Relaxed crystal structures

K4Zn2OS3 (Cm), relaxed in r2SCAN:
{"group": "Im", "cell": {"a": 6.591, "b": 5.928, "c": 12.165, "beta": 95.23}, "sites": [["Zn", "4b", 0.011, 0.237, 0.006], ["O", "2a", 0.1885, 0, 0.0794], ["S", "2a", 0.7921, 0, 0.8936], ["S", "2a", 0.343, 0, 0.6129], ["S", "2a", 0.683, 0, 0.395], ["K", "2a", 0.1605, 0, 0.3096], ["K", "2a", 0.8547, 0, 0.6459], ["K", "2a", 0.3229, 0, 0.865], ["K", "2a", 0.6164, 0, 0.1267]]}

Zn(SH)2 (Fdd2), relaxed in r2SCAN:
{"group": "Fdd2", "cell": {"a": 8.029, "b": 8.036, "c": 10.432}, "sites": [["Zn", "8a", 0, 0, 0], ["S", "16b", 0.2396, 0.0053, 0.1276], ["H", "16b", 0.3421, 0.0599, 0.0339]]}

Zn7Ge(SH)16 (C2), relaxed in r2SCAN:
{"group": "C2", "cell": {"a": 18.355, "b": 10.069, "c": 8.113, "beta": 111.56}, "sites": [["Zn", "2a", 0, 0, 0], ["Zn", "4c", 0.1247, 0.7408, 0.384], ["Zn", "4c", 0.1326, 0.2604, 0.8831], ["Zn", "4c", 0.2473, 0.9915, 0.7383], ["Ge", "2b", 0, 0.437, 0.5], ["H", "4c", 0.0335, 0.2244, 0.2201], ["H", "4c", 0.0394, 0.6889, 0.7016], ["H", "4c", 0.0837, 0.9672, 0.5434], ["H", "4c", 0.0922, 0.471, 0.0611], ["H", "4c", 0.1615, 0.9606, 0.2116], ["H", "4c", 0.1931, 0.4915, 0.7839], ["H", "4c", 0.2068, 0.7087, 0.026], ["H", "4c", 0.2166, 0.2292, 0.5495], ["S", "4c", 0.0134, 0.5996, 0.2867], ["S", "4c", 0.018, 0.1297, 0.7759], ["S", "4c", 0.1111, 0.8636, 0.1269], ["S", "4c", 0.1304, 0.8667, 0.6311], ["S", "4c", 0.1368, 0.3673, 0.1451], ["S", "4c", 0.151, 0.3958, 0.6709], ["S", "4c", 0.2398, 0.1166, 0.9754], ["S", "4c", 0.2438, 0.6266, 0.4872]]}

Zn7Ge(SH)12Cl4 (C2), relaxed in r2SCAN:
{"group": "C2", "cell": {"a": 17.997, "b": 10.209, "c": 8.006, "beta": 112.67}, "sites": [["Zn", "2a", 0, 0, 0], ["Zn", "4c", 0.1309, 0.7529, 0.3939], ["Zn", "4c", 0.1354, 0.2489, 0.8966], ["Zn", "4c", 0.247, 0.9974, 0.742], ["Ge", "2b", 0, 0.4438, 0.5], ["H", "4c", 0.0353, 0.2261, 0.2141], ["H", "4c", 0.0826, 0.9752, 0.5255], ["H", "4c", 0.0877, 0.4668, 0.052], ["H", "4c", 0.1679, 0.9538, 0.2049], ["H", "4c", 0.202, 0.7121, 0.0191], ["H", "4c", 0.2067, 0.2207, 0.5285], ["S", "4c", 0.0145, 0.1315, 0.7714], ["S", "4c", 0.1121, 0.8613, 0.1237], ["S", "4c", 0.1264, 0.8771, 0.6305], ["S", "4c", 0.1356, 0.3687, 0.1457], ["S", "4c", 0.2471, 0.1175, 0.99], ["S", "4c", 0.2466, 0.6251, 0.4959], ["Cl", "4c", 0.0161, 0.6058, 0.2963], ["Cl", "4c", 0.1518, 0.3877, 0.6815]]}

Zn7Ge(SH)12F4 (C2), relaxed in r2SCAN:
{"group": "C2", "cell": {"a": 18.094, "b": 9.429, "c": 8.212, "beta": 113.06}, "sites": [["Zn", "2a", 0, 0, 0], ["Zn", "4c", 0.1237, 0.2995, 0.8941], ["Zn", "4c", 0.1282, 0.7445, 0.4254], ["Zn", "4c", 0.2399, 0.0247, 0.7314], ["Ge", "2b", 0, 0.4533, 0.5], ["H", "4c", 0.0407, 0.2396, 0.2124], ["H", "4c", 0.0769, 0.9892, 0.534], ["H", "4c", 0.0932, 0.5235, 0.0884], ["H", "4c", 0.1639, 0.9366, 0.2157], ["H", "4c", 0.2025, 0.2422, 0.4655], ["H", "4c", 0.2061, 0.7498, 0.0193], ["S", "4c", 0.0138, 0.1441, 0.7806], ["S", "4c", 0.1049, 0.8399, 0.1458], ["S", "4c", 0.1222, 0.8882, 0.6447], ["S", "4c", 0.1354, 0.4058, 0.16], ["S", "4c", 0.2349, 0.1568, 0.9643], ["S", "4c", 0.2484, 0.127, 0.479], ["F", "4c", 0.0457, 0.5945, 0.4023], ["F", "4c", 0.1046, 0.4601, 0.7363]]}

Zn7Ge(SH)12Cl2F2 (P1), relaxed in r2SCAN:
{"group": "P1", "cell": {"a": 7.832, "b": 9.999, "c": 10.43, "alpha": 116.82, "beta": 91.1, "gamma": 111.5}, "sites": [["Zn", "1a", 0, 0, 0], ["Zn", "1a", 0.1105, 0.7716, 0.6193], ["Zn", "1a", 0.2268, 0.4814, 0.7232], ["Zn", "1a", 0.35, 0.2571, 0.3699], ["Zn", "1a", 0.54, 0.0599, 0.535], ["Zn", "1a", 0.6967, 0.5034, 0.239], ["Zn", "1a", 0.8617, 0.2695, 0.8958], ["Ge", "1a", 0.5166, 0.7316, 0.1395], ["H", "1a", 0.0674, 0.3372, 0.1607], ["H", "1a", 0.0723, 0.1432, 0.5095], ["H", "1a", 0.1103, 0.6042, 0.9928], ["H", "1a", 0.1115, 0.9182, 0.2013], ["H", "1a", 0.2924, 0.1258, 0.7113], ["H", "1a", 0.3501, 0.8292, 0.8613], ["H", "1a", 0.5673, 0.5983, 0.4953], ["H", "1a", 0.6045, 0.3814, 0.6243], ["H", "1a", 0.6331, 0.1766, 0.0672], ["H", "1a", 0.6375, 0.9323, 0.6954], ["H", "1a", 0.8879, 0.6711, 0.7938], ["H", "1a", 0.8982, 0.435, 0.3957], ["S", "1a", 0.0977, 0.2681, 0.4823], ["S", "1a", 0.0998, 0.2603, 0.0256], ["S", "1a", 0.2326, 0.002, 0.1459], ["S", "1a", 0.2372, 0.9933, 0.5753], ["S", "1a", 0.3466, 0.733, 0.7194], ["S", "1a", 0.4543, 0.5052, 0.3592], ["S", "1a", 0.6062, 0.2665, 0.0102], ["S", "1a", 0.6225, 0.2786, 0.4908], ["S", "1a", 0.7631, 0.0396, 0.6612], ["S", "1a", 0.8825, 0.7849, 0.7592], ["S", "1a", 0.9817, 0.5612, 0.3687], ["S", "1a", 0.9914, 0.4974, 0.8603], ["Cl", "1a", 0.4675, 0.4619, 0.828], ["Cl", "1a", 0.7314, 0.961, 0.1118], ["F", "1a", 0.531, 0.877, 0.3365], ["F", "1a", 0.7133, 0.688, 0.1921]]}

Zn7Ge(SH)8Cl8 (P1), relaxed in r2SCAN:
{"group": "P1", "cell": {"a": 10.808, "b": 10.264, "c": 7.803, "alpha": 113.57, "beta": 113.52, "gamma": 60.35}, "sites": [["Ge", "1a", 0.5264, 0.5027, 0.5907], ["Zn", "1a", -0.0096, -0.0026, 0], ["Zn", "1a", 0.3794, 0.8749, 0.4109], ["Zn", "1a", 0.0859, 0.6226, 0.5903], ["Zn", "1a", 0.9145, 0.372, 0.88], ["Zn", "1a", 0.6223, 0.1131, 0.1046], ["Zn", "1a", 0.2451, 0.2594, 0.7556], ["Zn", "1a", 0.7259, 0.7594, 0.2404], ["Cl", "1a", 0.41, 0.6127, 0.3212], ["Cl", "1a", 0.3122, 0.6376, 0.7325], ["Cl", "1a", 0.7992, 0.4834, 0.6247], ["Cl", "1a", 0.5129, 0.2533, 0.3733], ["Cl", "1a", 0.2348, 0.9651, 0.1359], ["Cl", "1a", -0.0159, 0.7554, 0.8571], ["Cl", "1a", 0.76, 0.5002, 0.0925], ["Cl", "1a", 0.485, 0.2521, 0.8741], ["S", "1a", 0.9055, 0.127, 0.7654], ["S", "1a", 0.856, 0.1135, 0.2287], ["S", "1a", 0.251, 0.0075, 0.645], ["S", "1a", 0.9622, 0.7549, 0.3525], ["S", "1a", 0.1422, 0.381, 1.0192], ["S", "1a", 0.5903, 0.8844, -0.0097], ["S", "1a", 0.612, 0.8664, 0.4912], ["S", "1a", 0.1343, 0.3638, 0.4913], ["H", "1a", 0.8127, 0.261, 0.2278], ["H", "1a", 0.762, 0.178, 0.7544], ["H", "1a", 0.1175, 0.0475, 0.5191], ["H", "1a", 0.9284, 0.8973, 0.4765], ["H", "1a", 0.4603, 0.9454, 0.0332], ["H", "1a", 0.0963, 0.5259, 1.006], ["H", "1a", 0.9992, 0.3849, 0.4861], ["H", "1a", 0.5649, 0.0136, 0.4857]]}

Zn7Sn(SH)8Cl8 (P1), relaxed in r2SCAN:
{"group": "P1", "cell": {"a": 10.674, "b": 10.2, "c": 7.833, "alpha": 112.02, "beta": 112.92, "gamma": 61.88}, "sites": [["Sn", "1a", 0.5293, 0.4787, 0.6077], ["Zn", "1a", 0.9914, 0.997, 0.0065], ["Zn", "1a", 0.3777, 0.8738, 0.4157], ["Zn", "1a", 0.0839, 0.6361, 0.6078], ["Zn", "1a", 0.9183, 0.3689, 0.8873], ["Zn", "1a", 0.622, 0.0987, 0.0905], ["Zn", "1a", 0.2453, 0.2605, 0.7539], ["Zn", "1a", 0.7275, 0.7542, 0.2378], ["Cl", "1a", 0.4039, 0.6167, 0.3331], ["Cl", "1a", 0.3025, 0.6682, 0.7636], ["Cl", "1a", 0.7932, 0.4874, 0.6347], ["Cl", "1a", 0.5027, 0.2253, 0.3355], ["Cl", "1a", 0.2315, 0.9776, 0.15], ["Cl", "1a", 0.9743, 0.7609, 0.8626], ["Cl", "1a", 0.767, 0.494, 0.1004], ["Cl", "1a", 0.491, 0.2424, 0.8618], ["S", "1a", 0.9047, 0.1273, 0.7701], ["S", "1a", 0.8529, 0.1116, 0.2268], ["S", "1a", 0.2482, 0.0119, 0.6455], ["S", "1a", 0.963, 0.7587, 0.36], ["S", "1a", 0.1452, 0.382, 0.0161], ["S", "1a", 0.5952, 0.8666, 0.9766], ["S", "1a", 0.6126, 0.861, 0.4841], ["S", "1a", 0.1347, 0.3778, 0.5014], ["H", "1a", 0.8082, 0.2566, 0.2162], ["H", "1a", 0.7623, 0.174, 0.7636], ["H", "1a", 0.1153, 0.0502, 0.519], ["H", "1a", 0.9242, 0.901, 0.474], ["H", "1a", 0.4644, 0.9225, 0.0156], ["H", "1a", 0.0979, 0.525, -0.0039], ["H", "1a", 0.999, 0.391, 0.4847], ["H", "1a", 0.5693, 0.0048, 0.47]]}

Zn7Ge(SH)8Cl8 (P1), relaxed in r2SCAN:
{"group": "P1", "cell": {"a": 10.688, "b": 10.266, "c": 7.793, "alpha": 112.87, "beta": 112.53, "gamma": 59.91}, "sites": [["Ge", "1a", 0.5302, 0.4795, 0.5912], ["Zn", "1a", 0.99, 1.0005, 0.0091], ["Zn", "1a", 0.3871, 0.8597, 0.4099], ["Zn", "1a", 0.0879, 0.6255, 0.5995], ["Zn", "1a", 0.9056, 0.3678, 0.8746], ["Zn", "1a", 0.6189, 0.1084, 0.1], ["Zn", "1a", 0.2441, 0.262, 0.7523], ["Zn", "1a", 0.7293, 0.759, 0.2412], ["S", "1a", 0.4213, 0.6017, 0.3254], ["Cl", "1a", 0.3113, 0.649, 0.7373], ["Cl", "1a", 0.7867, 0.4921, 0.6284], ["Cl", "1a", 0.492, 0.2431, 0.3512], ["Cl", "1a", 0.2347, 0.9678, 0.1466], ["Cl", "1a", 0.984, 0.7575, 0.8651], ["Cl", "1a", 0.76, 0.5001, 0.1026], ["Cl", "1a", 0.4855, 0.2474, 0.866], ["S", "1a", 0.9013, 0.1238, 0.765], ["S", "1a", 0.8486, 0.1188, 0.2332], ["Cl", "1a", 0.2524, 0.0125, 0.6415], ["S", "1a", 0.9699, 0.7494, 0.3534], ["S", "1a", 0.1337, 0.3786, 0.0085], ["S", "1a", 0.6017, 0.8737, 0.9846], ["S", "1a", 0.6128, 0.8714, 0.493], ["S", "1a", 0.134, 0.367, 0.4914], ["H", "1a", 0.7999, 0.2649, 0.2212], ["H", "1a", 0.7574, 0.1739, 0.7618], ["H", "1a", 0.2814, 0.6281, 0.3121], ["H", "1a", 0.9356, 0.8947, 0.4685], ["H", "1a", 0.4652, 0.9299, 0.013], ["H", "1a", 0.0806, 0.5225, -0.0144], ["H", "1a", 0.9966, 0.3904, 0.4861], ["H", "1a", 0.5549, 0.0159, 0.4696]]}

Zn7Ge(SH)8Cl8 (P1), relaxed in r2SCAN:
{"group": "P1", "cell": {"a": 10.83, "b": 10.394, "c": 7.881, "alpha": 114.47, "beta": 113.21, "gamma": 59.51}, "sites": [["Ge", "1a", 0.501, 0.5629, 0.5678], ["Zn", "1a", 0.9831, 0.008, -0.0027], ["Zn", "1a", 0.3592, 0.8761, 0.3615], ["Zn", "1a", 0.0865, 0.6224, 0.5999], ["Zn", "1a", 0.906, 0.3624, 0.8519], ["Zn", "1a", 0.6224, 0.1444, 0.1458], ["Zn", "1a", 0.2541, 0.2594, 0.7633], ["Zn", "1a", 0.7213, 0.7612, 0.2359], ["S", "1a", 0.3452, 0.6391, 0.2662], ["Cl", "1a", 0.3092, 0.6504, 0.7242], ["Cl", "1a", 0.8191, 0.4568, 0.5948], ["S", "1a", 0.5197, 0.2913, 0.4155], ["Cl", "1a", 0.2184, 0.9992, 0.1219], ["Cl", "1a", 0.9887, 0.758, 0.865], ["Cl", "1a", 0.7403, 0.5139, 0.0561], ["Cl", "1a", 0.4928, 0.2482, 0.8877], ["S", "1a", 0.8864, 0.1269, 0.7552], ["S", "1a", 0.8701, 0.0879, 0.2374], ["Cl", "1a", 0.2524, 0.0154, 0.6248], ["S", "1a", 0.9628, 0.7398, 0.3536], ["S", "1a", 0.1352, 0.3692, 0.009], ["Cl", "1a", 0.5946, 0.9137, 1.0256], ["S", "1a", 0.5964, 0.8622, 0.4735], ["S", "1a", 0.1676, 0.3587, 0.506], ["H", "1a", 0.8577, 0.2351, 0.3216], ["H", "1a", 0.7454, 0.1887, 0.766], ["H", "1a", 0.2172, 0.6995, 0.3173], ["H", "1a", 0.9326, 0.8864, 0.4673], ["H", "1a", 0.3773, 0.3275, 0.319], ["H", "1a", 0.0885, 0.5154, 1.0042], ["H", "1a", 1.0346, 0.356, 0.4555], ["H", "1a", 0.5547, 0.0112, 0.4848]]}

Zn7Ge(SH)8Cl8 (P1), relaxed in r2SCAN:
{"group": "P1", "cell": {"a": 8.652, "b": 9.749, "c": 10.236, "alpha": 118.23, "beta": 112.63, "gamma": 90.73}, "sites": [["Zn", "1a", 0, 0, 0], ["Zn", "1a", 0.0839, 0.1327, 0.7438], ["Zn", "1a", 0.2401, 0.7818, 0.5137], ["Zn", "1a", 0.3617, 0.8611, 0.2295], ["Zn", "1a", 0.616, 0.6305, 0.7583], ["Zn", "1a", 0.7331, 0.2645, 0.4816], ["Zn", "1a", 0.8989, 0.3825, 0.2515], ["Ge", "1a", 0.4949, 0.4461, 0.007], ["H", "1a", 0.0927, 0.6414, 0.1678], ["H", "1a", 0.0992, 0.1922, 0.3342], ["H", "1a", 0.15, 0.7328, 0.8823], ["H", "1a", 0.3379, 0.991, 0.8533], ["H", "1a", 0.3845, 0.3658, 0.6715], ["H", "1a", 0.6011, 0.7028, 0.3404], ["H", "1a", 0.6422, 0.1255, 0.1417], ["H", "1a", 0.8669, 0.4654, 0.8253], ["S", "1a", 0.1144, 0.2487, 0.2412], ["S", "1a", 0.1426, 0.7995, 0.2811], ["S", "1a", 0.2358, 0.8868, 0.9976], ["S", "1a", 0.3276, 0.0366, 0.745], ["S", "1a", 0.407, 0.5167, 0.7922], ["S", "1a", 0.5843, 0.7309, 0.2192], ["S", "1a", 0.6509, 0.2792, 0.2467], ["S", "1a", 0.8358, 0.5154, 0.7172], ["Cl", "1a", 0.0204, 0.6291, 0.4987], ["Cl", "1a", 0.1623, 0.3884, 0.9611], ["Cl", "1a", 0.4689, 0.6565, 0.5309], ["Cl", "1a", 0.5057, 0.1201, 0.4657], ["Cl", "1a", 0.7572, 0.882, 0.9929], ["Cl", "1a", 0.8057, 0.4327, 0.0389], ["Cl", "1a", 0.876, 0.9967, 0.7542], ["Cl", "1a", 0.953, 0.1303, 0.4984]]}
